Computed properties of Ba2PtO4 (Cmmm)

Ba2PtO4 was modelled from Ca2PtO4 (Cmmm; itself a constructed crystal) by replacing Ca by Ba.

Structure relaxed by HSE06 in the program VASP. Also run on that structure: TPSS (Quantum ESPRESSO). Relaxed separately: r2SCAN (VASP) and the machine-learned potential MACE-MPA-0.

Computing times, on virtual CPUs of a shared Intel Xeon server
Method | k-points | One run
HSE06 (VASP) | 3×3×5 | not given
r2SCAN (VASP) | 5×5×8 | not given
TPSS (Quantum ESPRESSO) | 5×5×8 | 17 min on 8 CPUs
TASK (GPAW) | 5×5×8 | not given
B1WC (VASP) | 3×3×4 | not given
MACE-MPA-0 | n/a | under 1 s on 1 CPU
One run is the wall time to compute the 7-atom cell from scratch, at fixed geometry with those k-points, plus any analysis of its bands, orbitals and charges, which differs between methods. Semilocal runs correct the energies, forces and stresses of HSE06 (VASP) for a coarse k-mesh, and a single run's time leaves them out.

Spin-orbit coupling is left out of the properties listed below, though the crystal holds Pt. The HSE06 k-mesh is coarse, which can put its gap about 0.05 eV off.

Property | Method and value
Band gap (eV) | HSE06 gives 1.98, r2SCAN gives 0.60, TPSS gives 0.62
Formation energy (eV/atom) | HSE06 gives −1.789, r2SCAN gives −1.929, MACE-MPA-0 gives −1.863
Volume per atom (Å³) | HSE06 gives 19.23, r2SCAN gives 19.54, MACE-MPA-0 gives 20.15
Bulk modulus (GPa) | MACE-MPA-0 gives 76
Harmonic-mean hole mass (m_e) | r2SCAN gives 1.14
Shear modulus (GPa) | MACE-MPA-0 gives 33
Debye temperature from elasticity (K) | MACE-MPA-0 gives 280
Highest TO phonon at Γ (cm⁻¹) | MACE-MPA-0 gives 464

In HSE06 the gap is indirect.

At 0 K, PBEsol in the program Quantum ESPRESSO finds no imaginary vibration at the zone centre.

The crystal is orthorhombic (Cmmm). Its primitive cell in fractional coordinates:
a, b, c = 6.398, 6.398, 3.373 Å; α, β, γ = 90°, 90°, 102.82°
O 0.3451 0.3451 0
O 0.6549 0.6549 0
O 0.7069 0.2931 0.5
O 0.2931 0.7069 0.5
Ba 0 0.5 0
Ba 0.5 0 0
Pt 0.5 0.5 0.5

Ba has 6 O at 2.61 to 2.65 Å; Pt has 6 O at 2.07 to 2.09 Å.